Relaxed structures: In0.25Ga0.75As0.1875Sb0.8125/In0.1875Al0.75Ga0.0625As0.125Sb0.875 on GaSb(001)

Each layer is strained to the substrate's lattice, and an alloy is one quasirandom cell.

Bulk In0.1875Al0.75Ga0.0625As0.125Sb0.875, strained in its (001) plane (12 Al, 2 As, 1 Ga, 3 In and 14 Sb atoms), relaxed in r2SCAN+rVV10:
32
Lattice="8.6394 0 0 0 8.6394 0 0 0 12.4383" pbc="T T T"
Al 4.314 4.42 0.669
In 4.301 8.541 0.659
In 0.014 8.637 0.744
Al 0.003 4.329 0.776
Sb 2.175 4.339 2.278
Sb 6.463 4.337 2.275
Sb 2.182 8.629 2.455
Sb 6.456 8.628 2.457
Al 2.159 2.21 3.887
Al 6.483 2.226 3.912
Al 2.145 6.436 3.908
Al 6.498 6.418 3.934
Sb 4.304 2.285 5.42
Sb 4.303 6.359 5.423
Sb 0.019 2.195 5.5
Sb 0.021 6.448 5.5
In 4.319 0.005 6.994
Al 0.01 8.627 7.03
Al 0.115 4.336 7.117
Al 4.206 4.32 7.099
Sb 6.465 4.338 8.525
As 2.176 4.339 8.556
Sb 2.102 8.629 8.661
Sb 6.546 8.607 8.655
Ga 2.152 2.289 10.007
Al 6.486 2.198 10.073
Al 2.248 6.341 10.083
Al 6.379 6.421 10.17
As 4.295 6.364 11.548
Sb 0.022 2.272 11.574
Sb 4.296 2.253 11.557
Sb 0.014 6.372 11.566

A superlattice of the two layers (18 Al, 6 As, 18 Ga, 12 In and 42 Sb atoms), relaxed in r2SCAN:
96
Lattice="8.6394 0 0 0 8.6394 0 0 0 37.0934" pbc="T T T"
Ga 8.626 4.342 0.721
Ga 4.33 4.348 0.768
In 0.099 8.623 0.751
Ga 4.224 8.6 0.799
Sb 2.145 4.404 2.229
Sb 6.494 4.391 2.278
As 2.242 8.549 2.285
Sb 6.407 8.577 2.276
In 2.164 2.08 3.783
Ga 6.483 6.504 3.845
Ga 2.18 6.56 3.762
In 6.492 2.148 3.929
Sb 0.025 6.516 5.332
Sb 4.315 6.503 5.336
Sb 0.056 2.125 5.599
Sb 4.278 2.132 5.558
Ga 0 4.403 6.938
Ga 4.321 4.377 6.888
Ga 0.088 8.548 7.034
Ga 4.246 8.573 6.993
Sb 2.193 4.442 8.386
As 2.188 8.499 8.386
Sb 6.442 4.358 8.461
Sb 6.463 8.607 8.467
In 2.177 2.061 9.832
Ga 2.261 6.566 9.922
Ga 6.449 2.149 9.953
Ga 6.351 6.5 10.026
Sb 0.02 6.461 11.339
As 4.274 6.533 11.414
Sb 4.361 2.122 11.548
Sb 8.583 2.197 11.474
Ga 4.302 4.476 12.818
Ga 0.013 4.383 12.907
Ga 4.259 8.492 12.984
In 0.079 8.587 13.107
Sb 2.185 4.416 14.384
Sb 6.454 4.454 14.359
As 2.3 8.511 14.523
Sb 6.36 8.515 14.575
In 2.236 2.09 15.955
In 6.422 2.23 16.027
Ga 2.202 6.518 15.988
Ga 6.46 6.414 16.102
Sb 0.034 6.427 17.525
Sb 0.026 2.213 17.639
Sb 4.302 6.379 17.607
Sb 4.305 2.238 17.784
Al 0.033 4.348 19.17
Al 4.294 4.36 19.311
In 4.347 8.58 19.305
In 8.617 8.606 19.256
Sb 2.112 4.343 20.813
Sb 6.532 4.346 20.764
Sb 2.144 8.634 20.978
Sb 6.5 8.632 21.05
Al 2.12 2.21 22.405
Al 6.525 2.256 22.432
Al 2.129 6.444 22.424
Al 6.518 6.398 22.457
Sb 4.305 2.3 23.885
Sb 4.303 6.353 23.909
Sb 0.02 2.2 24.04
Sb 0.025 6.445 24.022
In 4.323 0.015 25.456
Al 0.007 8.624 25.531
Al 0.118 4.341 25.624
Al 4.204 4.319 25.579
As 2.18 4.343 27.029
Sb 6.461 4.341 27
Sb 2.107 8.629 27.132
Sb 6.541 8.607 27.129
Al 6.489 2.199 28.531
Ga 2.146 2.296 28.461
Al 2.243 6.34 28.543
Al 6.381 6.423 28.633
Sb 0.022 2.291 30.029
Sb 4.293 2.252 29.984
Sb 0.015 6.357 30.035
As 4.291 6.367 29.98
Al 4.322 4.418 31.507
In 4.277 8.543 31.506
In 0.034 0.007 31.607
Al 8.631 4.324 31.7
Sb 2.221 4.33 33.128
Sb 6.411 4.327 33.163
Sb 6.444 0.003 33.255
Sb 2.189 8.638 33.329
Al 2.184 6.421 34.741
Al 6.445 6.466 34.741
Al 2.214 2.226 34.751
Al 6.416 2.182 34.761
Sb 0.006 2.254 36.219
Sb 0 6.391 36.201
Sb 4.307 6.475 36.315
Sb 4.302 2.157 36.387
